Relaxed structures from a DFT study of antisite disorder in Ru2Al3 (I4/mmm); long-range order parameter 0.50, where 1 is ordered and 0 random

They can include metastable forms, forms that only their symmetry keeps from distorting, and reference structures, such as a clean host or a free molecule. Many lattices were held, and may come from another functional. Learned potentials proposed many of the starting structures, and made any amorphous part.

A periodic cell (120 Al and 80 Ru atoms), relaxed in PBEsol with the lattice free:
200
Lattice="13.1106 -6.5705 0.0774 -6.2072 -12.4098 -0.1404 -0.1374 -0.0978 -13.7146" pbc="T T T"
Ru -0.001 -15.318 -13.775
Al 6.641 -15.999 -13.734
Ru 9.621 -12.669 -13.662
Ru -3.277 -12.4 -13.736
Al -0.244 -9.366 -13.733
Al -0.014 -0.237 -13.685
Al 0.605 -12.833 -13.608
Al 3.254 -12.497 -13.632
Ru 9.392 -6.239 -13.535
Al -1.587 -13.823 -12.578
Ru 5.253 -17.747 -12.357
Ru 5.043 -14.342 -12.389
Ru 5.309 -11.303 -12.445
Al 7.926 -11.085 -12.443
Al 8.597 -8.316 -12.415
Al 1.837 -8.194 -12.411
Ru -1.966 -7.711 -12.448
Ru -1.441 -4.967 -12.396
Al 5.112 -4.976 -12.436
Ru 7.806 -4.716 -12.39
Ru 8.459 -14.674 -12.348
Ru -1.106 -11.237 -12.272
Ru -4.938 -10.898 -12.35
Ru 11.174 -8.173 -12.263
Al 1.218 -4.762 -12.319
Al 1.756 -1.872 -12.349
Ru 2.161 -14.38 -12.198
Ru 1.798 -10.791 -12.228
Ru 4.803 -7.535 -12.219
Al 0.129 -15.456 -11.208
Al -3.24 -12.316 -11.16
Al -2.989 -9.674 -11.223
Al 3.739 -9.71 -11.174
Ru 9.484 -12.567 -11.069
Ru 0.212 -6.752 -11.123
Al 3.533 -16.268 -10.998
Al 6.537 -15.852 -11.047
Al 6.909 -13.12 -11.001
Al 0.542 -12.738 -10.964
Al 3.46 -12.554 -11.021
Al 6.381 -9.292 -11.043
Al 6.871 -6.54 -10.997
Al 2.876 -6.275 -10.963
Al 0.029 -0.24 -10.957
Al 10.109 -10.121 -10.895
Al -0.036 -9.246 -10.935
Ru 9.386 -6.428 -10.91
Al -0.367 -3.151 -10.883
Al 3.341 -3.583 -10.849
Al -1.952 -7.645 -9.85
Ru 5.321 -17.662 -9.652
Al -4.981 -10.685 -9.682
Ru 2.208 -8.362 -9.678
Ru 1.335 -4.681 -9.662
Ru 8.593 -14.657 -9.598
Al 4.923 -14.307 -9.594
Al -1.68 -13.901 -9.551
Al 5.399 -11.372 -9.631
Al -1.222 -11.183 -9.628
Al 11.176 -7.814 -9.598
Al 4.736 -7.729 -9.611
Ru -1.45 -5.11 -9.577
Al 2.097 -14.428 -9.53
Al 8.015 -11.029 -9.472
Al 1.733 -10.87 -9.54
Al 8.492 -8.341 -9.462
Al 5.174 -4.959 -9.473
Ru 7.607 -4.593 -9.432
Al 1.658 -2.058 -9.375
Al 0.297 -6.773 -8.562
Ru 0.451 -12.751 -8.393
Ru -6.039 -12.586 -8.409
Ru 3.525 -12.496 -8.363
Ru -2.948 -9.78 -8.371
Ru 6.38 -9.225 -8.375
Ru 6.797 -13.049 -8.349
Al 3.021 -6.128 -8.268
Al 9.464 -6.051 -8.269
Ru -0.464 -2.884 -8.317
Ru 6.589 -15.761 -8.242
Al 9.578 -12.619 -8.179
Al -3.423 -12.354 -8.214
Al 3.784 -9.807 -8.23
Ru -0.096 -9.39 -8.187
Ru 3.531 -3.57 -8.228
Ru 3.693 -15.916 -8.068
Al -0.055 -15.332 -8.129
Al 10.18 -10.02 -8.053
Al 6.884 -6.695 -8.073
Al 5.483 -17.554 -6.979
Al 1.968 -8.304 -7.04
Al -1.805 -7.78 -7.012
Ru -1.252 -5.149 -6.99
Al 1.384 -4.513 -6.969
Al 8.583 -14.766 -6.928
Al 4.993 -14.078 -6.887
Ru -1.775 -13.89 -6.945
Al -1.29 -11.353 -6.925
Al 5.416 -11.282 -6.863
Al 1.757 -11.139 -6.851
Ru 8.064 -10.92 -6.945
Ru 8.564 -8.279 -6.855
Al 11.163 -7.825 -6.85
Al 2.098 -14.107 -6.824
Al -4.93 -10.757 -6.849
Al 4.886 -7.784 -6.762
Ru 1.753 -1.92 -6.845
Al 7.87 -4.486 -6.744
Al 5.041 -5.063 -6.618
Ru 0.239 -6.762 -5.731
Ru 3.004 -6.337 -5.653
Al -0.361 -2.949 -5.716
Ru -0.005 -15.502 -5.558
Al 7.165 -12.987 -5.626
Al -0.159 -9.304 -5.594
Ru 9.693 -6.071 -5.594
Al 3.809 -15.995 -5.463
Ru 9.711 -12.835 -5.464
Ru -3.362 -12.322 -5.459
Ru 10.215 -10.013 -5.467
Ru 3.529 -9.565 -5.491
Ru 6.486 -9.266 -5.477
Ru 6.988 -6.55 -5.537
Ru 6.56 -15.691 -5.353
Ru 0.391 -12.781 -5.393
Ru 3.453 -12.468 -5.371
Ru -2.861 -9.527 -5.442
Ru 3.481 -3.517 -5.413
Ru -0.046 -0.182 -5.392
Al -1.653 -13.953 -4.325
Al 8.166 -10.835 -4.334
Al 1.864 -8.101 -4.282
Al -1.361 -4.957 -4.298
Ru 1.229 -4.531 -4.302
Al 1.701 -1.915 -4.332
Al 5.043 -13.943 -4.165
Al -1.332 -11.265 -4.249
Al 5.235 -11.094 -4.242
Al 1.639 -10.921 -4.207
Al -4.853 -10.779 -4.186
Ru 8.576 -8.071 -4.172
Al 11.078 -7.909 -4.21
Al -1.686 -7.659 -4.193
Al 4.859 -7.714 -4.201
Al 5.412 -17.638 -4.108
Al 8.634 -14.664 -4.09
Al 2.163 -14.354 -4.098
Ru 5.14 -5.191 -4.053
Ru 7.946 -4.51 -4.067
Ru 3.993 -15.868 -2.87
Al 3.085 -6.121 -2.871
Al 0.442 -12.872 -2.752
Al 7.078 -12.918 -2.767
Al -3.3 -12.47 -2.779
Al 3.322 -12.284 -2.752
Al 10.037 -9.838 -2.76
Al 6.657 -9.181 -2.841
Al 0.338 -6.42 -2.828
Al 6.883 -6.443 -2.771
Al 3.261 -3.469 -2.775
Al 6.64 -15.761 -2.681
Al -2.821 -9.592 -2.683
Al 3.48 -9.514 -2.741
Al 0.031 -9.361 -2.69
Al 6.23 -3.19 -2.675
Al 0.03 -3.093 -2.66
Al 0.072 -0.336 -2.69
Al 9.807 -12.646 -2.63
Al 9.471 -6.077 -2.605
Ru -1.617 -14.023 -1.668
Ru -4.774 -10.857 -1.573
Ru -1.532 -7.703 -1.586
Ru 4.913 -7.715 -1.594
Ru -1.344 -4.845 -1.644
Ru 5.42 -17.741 -1.484
Ru 8.572 -14.564 -1.494
Ru 2.265 -14.134 -1.464
Ru 8.017 -11.027 -1.492
Ru 1.597 -10.948 -1.453
Al 4.895 -14.045 -1.366
Al 5.481 -11.239 -1.417
Ru 1.785 -7.959 -1.43
Al -1.194 -11.406 -1.282
Ru 8.447 -8.221 -1.303
Ru 4.961 -4.826 -1.3
Ru 7.985 -4.399 -1.332
Ru 1.699 -1.794 -1.261
Al 10.994 -7.757 -1.163
Ru 1.627 -4.776 -1.229
Al 3.644 -9.513 -0.159
Al 3.301 -6.321 -0.16
Al 3.805 -16.01 -0.089
Al 10.179 -10.046 -0.101
Ru -2.86 -9.72 -0.125
Al 6.396 -9.136 -0.055
Al 0.092 -6.494 -0.057
Al 6.819 -6.471 -0.146
Al -0.212 -3.025 -0.084
Al 7.089 -13.086 -0.026
Al 3.425 -3.359 -0.047

A periodic cell (120 Al and 80 Ru atoms), relaxed in PBEsol with the lattice free:
200
Lattice="-12.3236 -0.0147 -0.0453 0.0529 0.0066 14.7925 0.0185 15.3159 0.0082" pbc="T T T"
Al -9.1 6.238 0.092
Al -6.128 6.253 0.124
Al -0.1 11.803 0.096
Al -3.069 12.075 0.06
Al -9.448 0.026 0.249
Al -6.182 0.094 0.159
Al -6.139 9.207 0.215
Al -9.074 12.14 0.26
Al -9.067 9.071 0.39
Al -1.261 14.024 1.135
Ru -4.529 4.515 1.175
Al -10.94 4.64 1.246
Ru -1.481 1.443 1.271
Ru -1.434 4.592 1.255
Ru -10.974 13.559 1.281
Ru -10.681 1.986 1.425
Ru -7.663 4.681 1.405
Ru -4.54 13.816 1.396
Ru -4.599 1.584 1.463
Al -1.632 7.798 1.453
Ru -4.607 10.789 1.522
Ru -10.745 7.521 1.65
Ru -4.502 7.624 1.594
Ru -10.782 10.605 1.614
Ru -7.741 1.584 1.65
Ru -1.578 10.486 1.658
Ru -7.707 13.855 1.658
Ru -7.583 7.618 1.836
Ru -7.707 10.699 1.793
Al -12.099 0.244 2.544
Al -2.932 3.055 2.675
Al -6.086 3.187 2.707
Al -3.052 5.844 2.686
Al -6.064 0.069 2.844
Al -3.062 0.053 2.789
Al -5.92 5.895 2.754
Al -6.071 12.263 2.833
Al -2.94 12.375 2.758
Al -9.382 -0.002 2.868
Al -0.19 3.031 2.852
Al -9.093 3.295 2.944
Al -0.189 6.023 2.868
Al -9.16 6.033 3.013
Al -9.246 9.088 3.016
Al -12.266 9.157 2.967
Al -6.01 9.269 2.972
Al -0.026 12.226 2.99
Al -9.474 12.44 2.965
Al -3.29 9.266 3.054
Ru -4.428 4.417 4.237
Ru -1.535 1.41 4.268
Ru -11.092 14.157 4.316
Al -10.728 1.689 4.374
Al -4.422 1.803 4.444
Ru -7.378 4.689 4.357
Al -11 7.422 4.411
Al -7.89 10.852 4.378
Al -7.665 13.843 4.427
Al -7.669 1.672 4.479
Al -4.399 7.316 4.46
Al -7.408 7.373 4.491
Al -1.656 10.645 4.52
Ru -4.255 11.148 4.477
Al -4.564 13.676 4.523
Al -1.313 14.161 4.518
Al -10.862 4.571 4.642
Al -1.624 7.497 4.619
Al -10.777 10.738 4.616
Al -1.684 4.473 4.728
Al -5.906 9.409 5.66
Ru -9.328 12.471 5.697
Ru -9.268 0.085 5.826
Ru -9.185 3.132 5.781
Ru -9.334 6.264 5.822
Al -9.324 8.896 5.821
Ru -0.046 9.126 5.751
Ru -6.298 12.081 5.784
Ru -0.14 12.153 5.799
Al -5.964 0.205 5.899
Ru -12.277 2.923 5.939
Ru -0.112 6.023 5.933
Ru -3.198 8.997 5.852
Ru -3.304 15.303 5.942
Al -12.173 0.319 5.982
Al -5.767 5.653 5.961
Ru -2.967 2.934 6.086
Ru -6.14 3.031 6.093
Al -2.64 12.603 6.056
Ru -3.097 6.008 6.264
Al -7.932 4.722 7.224
Al -4.336 10.889 7.209
Al -10.98 13.568 7.167
Al -7.662 13.678 7.203
Al -11.023 7.518 7.341
Al -7.464 7.491 7.289
Ru -10.529 10.519 7.315
Al -1.519 10.565 7.318
Al -7.977 10.924 7.297
Al -4.657 13.63 7.301
Ru -7.754 1.181 7.409
Al -10.791 4.604 7.411
Al -1.531 7.733 7.352
Al -1.547 1.481 7.507
Al -10.47 1.821 7.465
Al -1.37 4.392 7.527
Al -4.592 7.738 7.45
Ru -1.237 14.175 7.54
Al -4.486 1.621 7.616
Al -4.309 4.235 7.55
Al -6.491 3.043 8.634
Ru -5.937 5.868 8.559
Ru -6.08 12.231 8.724
Ru -2.972 12.317 8.727
Ru -6.077 15.086 8.683
Al -9.333 8.919 8.777
Ru -0.07 9.157 8.786
Ru -0.084 12.116 8.756
Ru -9.373 12.5 8.8
Al -2.978 6.111 8.898
Ru -9.161 6.31 8.86
Ru -3.147 9.228 8.916
Al -6.018 9.648 8.899
Al -9.218 14.96 8.856
Al -12.074 0.028 8.965
Ru -12.171 2.962 9.039
Ru -0.121 6.169 8.956
Al -3.216 15.145 9.044
Ru -2.792 2.908 9.133
Ru -9.045 3.205 9.054
Al -4.66 4.255 10.134
Al -7.326 7.482 10.092
Al -7.647 1.293 10.158
Al -10.802 4.754 10.159
Al -7.612 4.87 10.248
Al -4.705 7.744 10.24
Al -10.84 10.687 10.178
Al -1.557 10.758 10.219
Al -7.825 11.153 10.183
Ru -5.058 1.668 10.279
Al -10.513 1.687 10.386
Al -1.382 4.556 10.439
Al -1.462 7.784 10.39
Al -11.085 13.35 10.427
Ru -1.523 13.867 10.419
Al -1.342 1.353 10.512
Ru -10.888 7.943 10.5
Ru -4.469 10.925 10.479
Ru -4.609 13.585 10.55
Ru -7.421 13.823 10.512
Ru -6.374 9.34 11.427
Ru -5.72 5.895 11.547
Al -9.017 9.231 11.613
Ru -11.825 0.019 11.712
Al -9.359 6.269 11.719
Al -9.34 14.979 11.731
Al -5.987 0.001 11.816
Al -3.278 0.018 11.801
Al -3.07 2.886 11.758
Al -9.102 3.396 11.835
Al -12.17 3.009 11.934
Al -3.212 6.132 11.897
Al -3.253 9.25 11.911
Ru -9.339 12.239 11.856
Al -2.923 12.238 11.927
Al -6.268 3.114 11.952
Al -12.161 6.343 12.047
Ru -0.013 11.913 12.029
Al -6.268 12.029 11.988
Al -12.251 9.19 12.124
Ru -1.624 1.413 13.113
Ru -1.526 4.642 13.096
Al -7.377 7.684 13.087
Al -1.199 14.028 13.085
Ru -10.332 1.702 13.22
Ru -7.652 4.986 13.197
Ru -1.707 7.684 13.193
Al -7.846 1.364 13.329
Ru -4.647 1.575 13.279
Ru -10.714 4.721 13.302
Ru -4.751 7.725 13.303
Al -7.723 13.736 13.295
Al -4.712 4.529 13.422
Ru -10.274 7.831 13.433
Ru -1.688 10.546 13.425
Ru -4.709 10.685 13.364
Al -10.871 13.493 13.41
Ru -7.759 10.403 13.518
Al -10.461 10.568 13.464
Al -4.69 13.587 13.467
Ru -11.979 0.226 14.424
Al -0.022 2.961 14.55
Ru -6.362 2.94 14.577
Al -3.164 0.151 14.712
Al -2.911 2.991 14.661
Al -8.97 3.273 14.679
Al -3.036 6.168 14.691
Ru 0.007 6.426 14.712
Ru -12.236 8.986 14.7
Ru -6.358 12.257 14.693
Al -3.272 9.201 14.779

A periodic cell (120 Al and 80 Ru atoms), relaxed in PBEsol with the lattice free:
200
Lattice="12.5055 -6.0555 0.0044 -6.2271 -12.0592 0.0294 0.0145 -2.9892 -14.8164" pbc="T T T"
Al -3.222 -11.955 -14.788
Al 2.807 -9.132 -14.785
Al -0.014 -9.008 -14.751
Ru -0.064 -5.858 -14.769
Al 3.22 -15.103 -14.681
Al 0.104 -12.069 -14.726
Al 3 -11.955 -14.738
Al -2.969 -9.212 -14.684
Al 3.499 -18.241 -14.588
Al 6.302 -18.058 -14.638
Al 6.302 -15.281 -14.643
Al 6.652 -9.18 -14.524
Ru 1.631 -16.73 -13.684
Ru -1.784 -16.271 -13.742
Ru 4.661 -10.447 -13.643
Al -1.797 -13.742 -13.541
Ru 1.614 -4.502 -13.527
Ru 1.777 -13.601 -13.251
Ru 4.841 -13.52 -13.334
Ru -1.623 -7.476 -13.346
Al 7.62 -7.161 -13.251
Ru 4.913 -19.777 -13.182
Ru 4.725 -16.626 -13.166
Ru -4.535 -13.591 -13.24
Al 7.992 -13.573 -13.166
Ru 8.26 -10.787 -13.188
Ru -1.485 -10.603 -13.222
Ru 1.494 -10.584 -13.173
Al 10.946 -10.399 -13.242
Al 4.806 -7.561 -13.242
Ru 1.498 -7.499 -13.245
Ru 7.885 -16.524 -13.094
Al 0.071 -15.264 -12.195
Ru -0.237 -12.632 -12.059
Al 3.253 -11.935 -11.961
Al 6.182 -11.774 -11.997
Al 3.107 -9.102 -12.038
Ru 3.35 -5.806 -12.003
Al 6.375 -18.186 -11.929
Al 3.056 -15.281 -11.942
Al 6.174 -15.075 -11.907
Al -3.002 -12.055 -11.862
Al -0.046 -9.015 -11.948
Ru 6.476 -8.937 -11.885
Al 0.025 -5.984 -11.947
Al -3.286 -15.195 -11.783
Ru 6.121 -5.755 -11.764
Ru 3.003 -18.18 -11.667
Al -2.795 -9.091 -11.71
Al 9.276 -8.7 -11.747
Ru 0.199 -3.394 -11.711
Al 9.581 -12.22 -11.639
Ru 4.528 -7.614 -10.551
Ru 5.012 -19.537 -10.371
Al 4.635 -16.708 -10.39
Al 7.839 -16.416 -10.43
Al 1.593 -13.605 -10.409
Al 4.695 -13.537 -10.402
Al 1.315 -10.649 -10.404
Ru -1.276 -7.569 -10.364
Al 1.804 -7.492 -10.399
Al -1.422 -13.74 -10.292
Al 7.761 -13.604 -10.254
Ru -1.331 -10.741 -10.281
Al 7.839 -10.489 -10.349
Al 10.933 -10.359 -10.243
Al 4.775 -10.219 -10.242
Al 7.476 -7.371 -10.245
Al 1.748 -4.71 -10.174
Al 4.749 -4.503 -10.177
Al 1.412 -16.663 -10.065
Al -4.918 -13.759 -10.11
Ru 3.155 -11.908 -9.223
Ru 3.137 -15.112 -9.05
Ru 9.39 -12.105 -9.059
Ru 6.244 -12.023 -9.084
Ru 3.138 -18.207 -8.984
Ru 6.179 -15.172 -8.993
Al -3.078 -11.946 -9.024
Ru -3.145 -9.069 -8.953
Ru -3.058 -15.043 -8.945
Ru 9.315 -8.988 -8.947
Al 6.204 -17.955 -8.8
Al -0.077 -12.244 -8.761
Ru 6.318 -8.989 -8.775
Ru 0.238 -8.81 -8.806
Al -0.067 -6.055 -8.804
Al 3.498 -6.32 -8.654
Ru 6.039 -6.02 -8.671
Ru 0.052 -14.921 -8.587
Ru 3.218 -8.954 -8.55
Ru 0.07 -3.376 -8.631
Al 4.59 -13.358 -7.702
Al 1.903 -13.418 -7.585
Al 10.854 -7.599 -7.573
Al 7.87 -16.455 -7.45
Al 7.871 -13.561 -7.533
Ru -4.544 -13.116 -7.472
Al 7.793 -10.684 -7.537
Al 10.663 -10.562 -7.457
Al 1.528 -10.547 -7.517
Al -1.337 -10.335 -7.478
Al 4.905 -10.583 -7.432
Al -1.684 -7.624 -7.417
Ru 7.875 -7.337 -7.41
Al 1.899 -4.571 -7.381
Ru 1.738 -16.753 -7.301
Ru 4.483 -16.837 -7.257
Al -1.803 -13.716 -7.212
Al 1.568 -7.514 -7.216
Al 4.719 -4.39 -7.234
Al 4.96 -7.745 -7.037
Al 5.876 -14.944 -6.193
Ru 0.04 -12.199 -6.182
Ru 3.184 -14.851 -6.09
Ru 9.362 -12.11 -6.057
Ru 0.005 -5.855 -6.088
Al 0.302 -2.91 -6.106
Al 6.22 -18.177 -5.953
Al 0.498 -14.956 -5.953
Ru 3.151 -11.817 -6.032
Ru 6.258 -12.284 -5.949
Al 9.099 -8.895 -5.858
Al -3.179 -11.912 -5.824
Ru -2.987 -9.279 -5.827
Ru 6.624 -9.187 -5.839
Al 3.027 -9.14 -5.84
Ru 3.182 -6.034 -5.812
Ru 6.186 -6 -5.776
Ru 0.116 -9.065 -5.739
Al 9.102 -6.161 -5.692
Ru 2.959 -3.026 -5.71
Al 4.542 -16.574 -4.659
Al -1.502 -7.483 -4.724
Al 7.604 -16.247 -4.591
Al 4.352 -13.324 -4.597
Al 4.889 -10.468 -4.575
Al -1.63 -4.534 -4.591
Al 4.803 -4.36 -4.594
Al 7.986 -13.603 -4.54
Al -1.524 -13.537 -4.487
Al 7.845 -10.87 -4.454
Al 1.463 -10.826 -4.505
Al -1.328 -10.691 -4.472
Al 1.514 -7.416 -4.436
Al 1.559 -4.635 -4.383
Ru 1.759 -16.389 -4.302
Ru 4.526 -7.84 -4.309
Al 11.025 -7.685 -4.333
Ru 1.699 -13.563 -4.186
Al -4.533 -13.537 -4.164
Al 7.163 -7.593 -4.032
Ru 5.927 -14.796 -3.535
Ru 6.241 -17.896 -3.34
Ru 9.64 -12.247 -3.181
Ru -3.38 -11.505 -3.208
Al 3.349 -15.133 -2.871
Al 6.17 -12.254 -2.871
Ru -0.303 -14.872 -2.79
Al 0.026 -9.087 -2.84
Al -2.918 -8.997 -2.828
Al 3.098 -9 -2.785
Al 9.268 -9.027 -2.837
Al 3.239 -6.159 -2.808
Al 9.309 -5.851 -2.808
Al 6.403 -5.475 -2.783
Al 3.278 -3.241 -2.79
Al 0.177 -12.215 -2.72
Al 3.091 -12.088 -2.742
Ru 6.372 -9.61 -2.723
Al -0.229 -6.05 -2.74
Al -0.05 -3.111 -2.639
Al 7.353 -16.16 -1.914
Al -1.956 -13.212 -1.667
Ru 10.946 -7.468 -1.689
Ru 1.643 -1.575 -1.676
Al 8.113 -11.007 -1.61
Ru 1.417 -7.542 -1.573
Al 5.175 -7.529 -1.601
Ru 1.56 -4.63 -1.597
Ru 1.73 -10.519 -1.481
Ru 7.862 -7.394 -1.519
Ru 4.844 -16.54 -1.441
Al 1.746 -13.866 -1.397
Ru 7.798 -13.62 -1.439
Ru 4.687 -13.546 -1.371
Ru -1.33 -10.69 -1.395
Ru -1.707 -4.533 -1.382
Ru -1.559 -7.64 -1.324
Al 4.717 -10.624 -1.241
Ru 7.832 -4.327 -1.095
Ru 4.712 -4.942 -1.036
Al -3.544 -11.754 -0.389
Al -0.37 -14.898 -0.206
Al -6.204 -12.077 -0.125
Al 9.545 -8.922 -0.132
Al 0.271 -11.969 -0.008
Al 6.513 -9.065 0
Al 9.452 -5.96 -0.042
Al 2.96 -3.18 -0.042
